Relaxed surfaces of Pd5CdP (P4/mmm)

Miller indices refer to the conventional cell with roughly a = 3.9 Å, c = 7.0 Å. A slab's termination, or an adsorbate's site, needn't be the most stable one. Unless it was free, the lattice is the bulk crystal's, which may come from another functional.

A (112) slab (4 Cd, 4 P and 20 Pd atoms), relaxed in r2SCAN:
28
Lattice="5.5666 0 0 0 8.9403 0 0 0 21.3547" pbc="T T F"
Pd 1.387 2.955 7.258
Pd 4.18 2.955 7.258
Cd 2.783 5.516 7.32
P 2.783 1.054 7.534
Pd 0 5.487 7.475
Pd 1.403 8.037 7.653
Pd 4.163 8.037 7.653
Pd 1.372 1.234 9.417
Pd 4.195 1.234 9.417
Cd 0 3.742 9.604
Pd 2.783 3.766 9.555
P 0 8.215 9.588
Pd 1.398 6.257 9.794
Pd 4.169 6.257 9.794
Pd 1.386 8.433 11.561
Pd 4.181 8.433 11.561
Pd 0 1.983 11.8
Cd 2.783 2.008 11.751
P 2.783 6.475 11.767
Pd 1.411 4.516 11.938
Pd 4.155 4.516 11.938
Pd 1.38 6.653 13.701
Pd 4.187 6.653 13.701
P 0 4.695 13.82
Pd 2.783 0.263 13.88
Cd 0 0.233 14.035
Pd 1.396 2.795 14.097
Pd 4.17 2.795 14.097

A (112) slab with CO added as an adsorbate (1 C, 8 Cd, 1 O, 8 P and 40 Pd atoms), relaxed in r2SCAN with the first 28 atoms held:
58
Lattice="5.5666 8.9403 0 -5.5666 8.9403 0 0 0 21.3547" pbc="T T F"
Pd -1.387 2.955 6.008
Pd 1.387 2.955 6.008
Pd -1.387 11.895 6.008
Pd 1.387 11.895 6.008
Cd -2.783 5.516 6.07
Cd 2.783 5.516 6.07
Pd 0 5.487 6.225
Pd 0 14.427 6.225
P -2.783 9.995 6.284
P 2.783 9.995 6.284
Pd -4.163 8.037 6.403
Pd -1.403 8.037 6.403
Pd 1.403 8.037 6.403
Pd 4.163 8.037 6.403
Pd -4.195 10.174 8.167
Pd -1.372 10.174 8.167
Pd 1.372 10.174 8.167
Pd 4.195 10.174 8.167
P 0 8.215 8.338
Pd -2.783 12.706 8.305
Pd 2.783 12.706 8.305
P 0 17.155 8.338
Cd 0 3.742 8.354
Cd 0 12.682 8.354
Pd -1.398 6.257 8.544
Pd 1.398 6.257 8.544
Pd -1.398 15.197 8.544
Pd 1.398 15.197 8.544
Pd -4.178 8.433 10.326
Pd -1.391 8.434 10.325
Pd 1.38 8.429 10.314
Pd 4.185 8.429 10.313
P -2.783 6.484 10.513
P 2.783 6.464 10.521
Cd -2.784 10.941 10.506
Cd 2.783 10.945 10.497
Pd 0 1.986 10.556
Pd -0.001 10.927 10.557
Pd -1.414 4.516 10.683
Pd 1.405 4.503 10.702
Pd -1.405 13.443 10.702
Pd 1.413 13.457 10.683
Pd -1.388 6.669 12.437
Pd 1.391 15.608 12.44
Pd 1.381 6.647 12.452
Pd -1.378 15.588 12.45
P -0.028 4.71 12.576
Pd 2.783 9.196 12.622
P 0.028 13.65 12.576
Cd -0.015 0.216 12.784
Pd -1.399 2.79 12.835
Cd 0.015 9.156 12.784
Pd -2.783 9.261 12.767
Pd 1.399 11.731 12.835
Pd 1.398 2.788 12.92
Pd -1.398 11.728 12.92
C -2.784 10.792 14.186
O -2.785 10.741 15.356
